Relaxed crystal structures

Cs3MnBr5 (P63/mcm), relaxed in r2SCAN+rVV10:
{"group": "P6_3/mcm", "cell": {"a": 10.083, "c": 7.297}, "sites": [["Mn", "2b", 0, 0, 0], ["Cs", "6g", 0.5862, 0, 0.25], ["Br", "6g", 0.2046, 0, 0.25], ["Br", "4d", "1/3", "2/3", 0]]}

Cs3MnBr5 (Cmcm), relaxed in r2SCAN+rVV10:
{"group": "Cmcm", "cell": {"a": 16.321, "b": 12.536, "c": 6.234}, "sites": [["Mn", "4a", 0, 0, 0], ["Cs", "4c", 0, 0.6309, 0.25], ["Cs", "8g", 0.2387, 0.1353, 0.25], ["Br", "4c", 0, 0.1614, 0.25], ["Br", "8g", 0.1143, 0.9002, 0.25], ["Br", "8g", 0.3591, 0.8939, 0.25]]}

Tl3MnBr5 (Cmcm), relaxed in r2SCAN+rVV10:
{"group": "Cmcm", "cell": {"a": 15.292, "b": 11.799, "c": 6.035}, "sites": [["Mn", "4a", 0, 0, 0], ["Tl", "4c", 0, 0.6175, 0.25], ["Tl", "8g", 0.2462, 0.1293, 0.25], ["Br", "4c", 0, 0.1712, 0.25], ["Br", "8g", 0.1244, 0.8967, 0.25], ["Br", "8g", 0.3639, 0.9072, 0.25]]}

Cs7Mn2Br11 (C2/m), relaxed in r2SCAN+rVV10:
{"group": "C2/m", "cell": {"a": 20.907, "b": 6.144, "c": 12.303, "beta": 113.65}, "sites": [["Mn", "4e", 0.25, 0.25, 0], ["Cs", "4i", 0.3426, 0.5, 0.735], ["Cs", "4i", 0.3362, 0.5, 0.3841], ["Cs", "4i", 0.4819, 0, 0.1579], ["Cs", "2d", 0, 0.5, 0.5], ["Br", "4i", 0.3544, 0.5, 0.0778], ["Br", "4i", 0.3169, 0, 0.8925], ["Br", "4i", 0.3133, 0, 0.2009], ["Br", "4i", 0.3346, 0, 0.5575], ["Br", "4i", 0.5098, 0.5, 0.3489], ["Br", "2a", 0, 0, 0]]}

KMnBr3 (Pnma), relaxed in r2SCAN+rVV10:
{"group": "Pnma", "cell": {"a": 9.221, "b": 4.028, "c": 14.986}, "sites": [["Mn", "4c", 0.1645, 0.25, 0.0557], ["K", "4c", 0.4353, 0.25, 0.8251], ["Br", "4c", 0.2833, 0.25, 0.2105], ["Br", "4c", 0.1695, 0.25, 0.4928], ["Br", "4c", 0.0231, 0.25, 0.897]]}

Rb3MnBr5 (Cmcm), relaxed in r2SCAN+rVV10:
{"group": "Cmcm", "cell": {"a": 15.998, "b": 11.997, "c": 6.124}, "sites": [["Mn", "4a", 0, 0, 0], ["Rb", "4c", 0, 0.6278, 0.25], ["Rb", "8g", 0.2366, 0.133, 0.25], ["Br", "4c", 0, 0.1675, 0.25], ["Br", "8g", 0.1174, 0.8941, 0.25], ["Br", "8g", 0.3561, 0.8952, 0.25]]}

Tl3MnBr5 (C2/c), relaxed in r2SCAN+rVV10:
{"group": "C2/c", "cell": {"a": 16.175, "b": 9.372, "c": 7.087, "beta": 88.17}, "sites": [["Mn", "4a", 0, 0, 0], ["Tl", "4e", 0, 0.5789, 0.25], ["Tl", "8f", 0.2895, 0.7107, 0.225], ["Br", "4e", 0, 0.2197, 0.25], ["Br", "8f", 0.1099, 0.8914, 0.2363], ["Br", "8f", 0.3327, 0.0328, 0.0002]]}

Cs3MnBr5 (Cmcm), relaxed in r2SCAN:
{"group": "Cmcm", "cell": {"a": 16.672, "b": 12.767, "c": 6.318}, "sites": [["Mn", "4a", 0, 0, 0], ["Cs", "4c", 0, 0.6305, 0.25], ["Cs", "8g", 0.2368, 0.1329, 0.25], ["Br", "4c", 0, 0.1587, 0.25], ["Br", "8g", 0.1118, 0.9026, 0.25], ["Br", "8g", 0.3569, 0.8929, 0.25]]}
